Relaxed crystal structures

Ir3Te2Se6 (R-3), relaxed in r2SCAN:
{"group": "R-3", "cell": {"a": 8.954, "c": 10.286}, "sites": [["Ir", "9d", 0.5, 0, 0.5], ["Te", "6c", 0, 0, 0.1347], ["Se", "18f", 0.0106, 0.2659, 0.3741]]}
